Relaxed surfaces of Sr4Nb5O15 (C2/m)

Miller indices refer to the conventional cell with roughly a = 17.1 Å, b = 5.7 Å, c = 7.0 Å, beta = 105.8°. A slab's termination, or an adsorbate's site, needn't be the most stable one. Unless it was free, the lattice is the bulk crystal's, which may come from another functional.

A (20-1) slab with O added as an adsorbate (20 Nb, 61 O and 16 Sr atoms), relaxed in RPBE with the first 71 atoms held:
97
Lattice="5.7399 0 0 0 19.044 0 0 0 27.6374" pbc="T T F"
O 0.095 9.928 5.993
O 3.048 0.394 6.069
O 5.613 14.481 6.549
Nb 0.041 8.546 7.175
Sr 5.631 12.108 7.218
Nb 2.892 18.051 7.222
O 1.356 16.973 7.346
O 4.3 7.355 7.443
Sr 2.842 2.417 7.674
O 1.603 7.564 7.691
O 0.282 2.373 7.763
O 3.159 11.986 7.775
O 4.408 17.063 7.769
Nb 0.06 15.444 8.045
Nb 2.946 6.137 8.364
O 4.253 4.662 8.633
O 2.695 0.046 8.804
O 1.473 4.884 8.814
O 5.631 9.534 8.819
O 1.494 14.328 8.82
O 4.399 14.415 9.063
Sr 0.061 0.042 9.151
Sr 2.932 9.699 9.172
Nb 0.048 3.434 9.317
Nb 2.935 12.967 9.381
O 4.343 2.114 9.955
O 1.458 11.702 9.959
O 1.578 2.305 10.14
O 3.103 6.939 10.091
O 0.285 16.517 10.124
O 4.376 11.783 10.193
Sr 0.096 6.88 10.291
Sr 2.941 16.313 10.251
Nb 0.046 10.462 10.742
Nb 2.918 0.945 10.847
O 5.646 4.439 11.221
O 1.452 9.005 11.245
Sr 0.076 13.828 11.226
O 4.29 18.497 11.204
O 2.757 13.952 11.326
Sr 2.938 4.187 11.382
O 4.383 9.109 11.389
O 1.477 18.689 11.386
Nb 0.075 17.366 11.947
Nb 2.946 7.87 12.016
O 1.564 6.407 12.471
O 4.449 15.895 12.452
O 3.068 1.749 12.571
O 0.198 11.242 12.566
O 4.434 6.585 12.667
O 1.579 16.141 12.685
Nb 0.076 5.122 13.122
Nb 2.945 14.67 13.19
O 1.513 3.883 13.748
Sr 0.068 8.805 13.755
O 4.347 13.347 13.752
O 5.627 18.084 13.812
O 4.322 3.987 13.892
O 2.776 8.553 13.917
O 1.42 13.539 13.933
Sr 2.946 18.207 13.911
Nb 0.048 12.047 14.29
Nb 2.916 2.53 14.396
Sr 2.966 6.112 14.846
O 1.506 1.209 14.944
Sr 0.072 15.723 14.886
O 0.234 6.053 15.046
O 4.448 10.687 14.998
O 3.155 15.519 15.013
O 4.328 1.29 15.179
O 1.473 10.877 15.182
Nb 0.066 0.061 15.769
Nb 2.931 9.559 15.799
Sr 0.067 3.475 15.996
Sr 2.931 12.91 15.999
O 4.31 8.077 16.142
O 1.526 17.624 16.078
O 5.557 12.979 16.321
O 4.362 17.715 16.311
O 2.736 3.404 16.366
O 1.418 8.31 16.357
Nb 0.043 7.085 17.055
Nb 2.932 16.619 17.102
O 0.286 1.008 17.379
O 4.481 5.383 17.442
O 3.155 10.567 17.375
O 1.551 14.983 17.384
O 1.433 5.603 17.713
O 4.239 15.095 17.794
Nb 2.909 4.473 17.942
Sr 5.679 10.396 17.883
Nb 0.021 13.997 17.9
Sr 2.744 0.938 17.974
O 5.588 8.013 18.58
O 2.749 17.588 18.59
O 0.161 12.651 19.103
O 2.946 3.135 19.172

A (20-1) slab (20 Nb, 60 O and 16 Sr atoms), relaxed in RPBE with the first 71 atoms held:
96
Lattice="5.7399 0 0 0 19.044 0 0 0 27.6374" pbc="T T F"
O 0.095 9.928 5.993
O 3.048 0.394 6.069
O 5.613 14.481 6.549
Nb 0.041 8.546 7.175
Sr 5.631 12.108 7.218
Nb 2.892 18.051 7.222
O 1.356 16.973 7.346
O 4.3 7.355 7.443
Sr 2.842 2.417 7.674
O 1.603 7.564 7.691
O 0.282 2.373 7.763
O 3.159 11.986 7.775
O 4.408 17.063 7.769
Nb 0.06 15.444 8.045
Nb 2.946 6.137 8.364
O 4.253 4.662 8.633
O 2.695 0.046 8.804
O 1.473 4.884 8.814
O 5.631 9.534 8.819
O 1.494 14.328 8.82
O 4.399 14.415 9.063
Sr 0.061 0.042 9.151
Sr 2.932 9.699 9.172
Nb 0.048 3.434 9.317
Nb 2.935 12.967 9.381
O 4.343 2.114 9.955
O 1.458 11.702 9.959
O 1.578 2.305 10.14
O 3.103 6.939 10.091
O 0.285 16.517 10.124
O 4.376 11.783 10.193
Sr 0.096 6.88 10.291
Sr 2.941 16.313 10.251
Nb 0.046 10.462 10.742
Nb 2.918 0.945 10.847
O 5.646 4.439 11.221
O 1.452 9.005 11.245
Sr 0.076 13.828 11.226
O 4.29 18.497 11.204
O 2.757 13.952 11.326
Sr 2.938 4.187 11.382
O 4.383 9.109 11.389
O 1.477 18.689 11.386
Nb 0.075 17.366 11.947
Nb 2.946 7.87 12.016
O 1.564 6.407 12.471
O 4.449 15.895 12.452
O 3.068 1.749 12.571
O 0.198 11.242 12.566
O 4.434 6.585 12.667
O 1.579 16.141 12.685
Nb 0.076 5.122 13.122
Nb 2.945 14.67 13.19
O 1.513 3.883 13.748
Sr 0.068 8.805 13.755
O 4.347 13.347 13.752
O 5.627 18.084 13.812
O 4.322 3.987 13.892
O 2.776 8.553 13.917
O 1.42 13.539 13.933
Sr 2.946 18.207 13.911
Nb 0.048 12.047 14.29
Nb 2.916 2.53 14.396
Sr 2.966 6.112 14.846
O 1.506 1.209 14.944
Sr 0.072 15.723 14.886
O 0.234 6.053 15.046
O 4.448 10.687 14.998
O 3.155 15.519 15.013
O 4.328 1.29 15.179
O 1.473 10.877 15.182
Nb 0.066 0.023 15.76
Nb 2.918 9.558 15.822
Sr 0.063 3.288 15.955
Sr 2.931 12.945 15.986
O 1.53 17.619 16.073
O 2.758 3.457 16.319
O 4.348 8.111 16.324
O 5.564 12.941 16.334
O 4.365 17.706 16.318
O 1.388 8.324 16.505
Nb 0.076 6.854 16.772
Nb 2.93 16.592 17.093
O 0.289 1.001 17.365
O 4.464 5.431 17.44
O 3.15 10.617 17.376
O 1.54 14.966 17.367
Sr 5.71 10.572 17.466
O 1.421 5.632 17.703
O 4.228 15.059 17.789
Sr 2.768 0.883 17.914
Nb 0.022 13.982 17.913
Nb 2.907 4.445 17.961
O 2.743 17.552 18.589
O 2.967 3.067 19.146
O 0.174 12.596 19.069

A (111) slab with O added as an adsorbate (10 Nb, 31 O and 8 Sr atoms), relaxed in RPBE with the first 24 atoms held:
49
Lattice="9.0722 0 0 -0.0038 9.0788 0 0 0 21.5875" pbc="T T F"
O 3.384 1.818 6.601
O 7.35 3.838 6.59
O 1.777 5.419 6.554
O 5.368 7.037 6.589
O 0.227 9.014 6.587
Sr 0.883 2.692 6.705
Sr 8.14 6.354 6.701
Sr 2.779 8.262 6.704
Sr 4.564 4.535 6.788
Nb 9.051 0.007 8.51
O 1.815 0.892 8.54
Nb 3.663 1.815 8.542
O 5.442 2.717 8.532
O 2.667 3.6 8.487
Nb 7.222 3.619 8.521
O -0.002 4.542 8.523
O 6.392 5.462 8.486
O 3.603 6.382 8.491
O 0.904 7.256 8.532
Nb 5.441 7.256 8.532
O 8.218 1.834 8.576
Nb 1.834 5.427 8.553
O 7.278 8.13 8.572
O 4.489 9.05 8.577
O 0.044 9.048 10.534
O 3.572 1.788 10.636
O 7.277 3.611 10.629
O 1.783 5.468 10.635
O 5.456 7.252 10.627
Sr 6.471 0.852 10.801
Sr 0.867 2.576 10.822
Sr 8.207 6.475 10.82
Sr 2.58 8.212 10.816
Nb 3.655 1.841 12.535
Nb 7.216 3.659 12.522
Nb 1.848 5.402 12.54
Nb 5.398 7.211 12.523
O 4.533 9.063 12.543
O 8.156 1.831 12.615
O 9.063 4.523 12.573
O 7.219 8.153 12.619
O 1.854 0.905 12.672
O 5.451 2.659 12.711
O 2.667 3.615 12.707
O 6.395 5.441 12.712
O 3.612 6.392 12.713
O 0.905 7.214 12.659
Nb 9.06 9.064 13.092
O 9.034 9.071 14.812

A (111) slab (10 Nb, 30 O and 8 Sr atoms), relaxed in RPBE with the first 24 atoms held:
48
Lattice="9.0722 0 0 -0.0038 9.0788 0 0 0 21.5875" pbc="T T F"
O 3.384 1.818 6.601
O 7.35 3.838 6.59
O 1.777 5.419 6.554
O 5.368 7.037 6.589
O 0.227 9.014 6.587
Sr 0.883 2.692 6.705
Sr 8.14 6.354 6.701
Sr 2.779 8.262 6.704
Sr 4.564 4.535 6.788
Nb 9.051 0.007 8.51
O 1.815 0.892 8.54
Nb 3.663 1.815 8.542
O 5.442 2.717 8.532
O 2.667 3.6 8.487
Nb 7.222 3.619 8.521
O -0.002 4.542 8.523
O 6.392 5.462 8.486
O 3.603 6.382 8.491
O 0.904 7.256 8.532
Nb 5.441 7.256 8.532
O 8.218 1.834 8.576
Nb 1.834 5.427 8.553
O 7.278 8.13 8.572
O 4.489 9.05 8.577
O 3.612 1.762 10.626
O 7.31 3.625 10.62
O 1.757 5.444 10.622
O 5.447 7.29 10.621
O 0.005 9.062 10.615
Sr 6.327 0.93 10.698
Sr 0.943 2.733 10.75
Sr 8.119 6.322 10.743
Sr 2.736 8.131 10.749
Nb 7.218 3.647 12.542
Nb 5.411 7.214 12.546
O 1.822 0.88 12.624
Nb 3.651 1.845 12.552
O 8.178 1.814 12.597
O 9.065 4.528 12.629
Nb 1.848 5.411 12.556
O 0.886 7.246 12.615
O 7.248 8.176 12.602
O 4.533 9.062 12.608
Nb 9.065 9.064 12.559
O 5.473 2.663 12.69
O 2.67 3.587 12.686
O 6.393 5.468 12.695
O 3.589 6.389 12.688
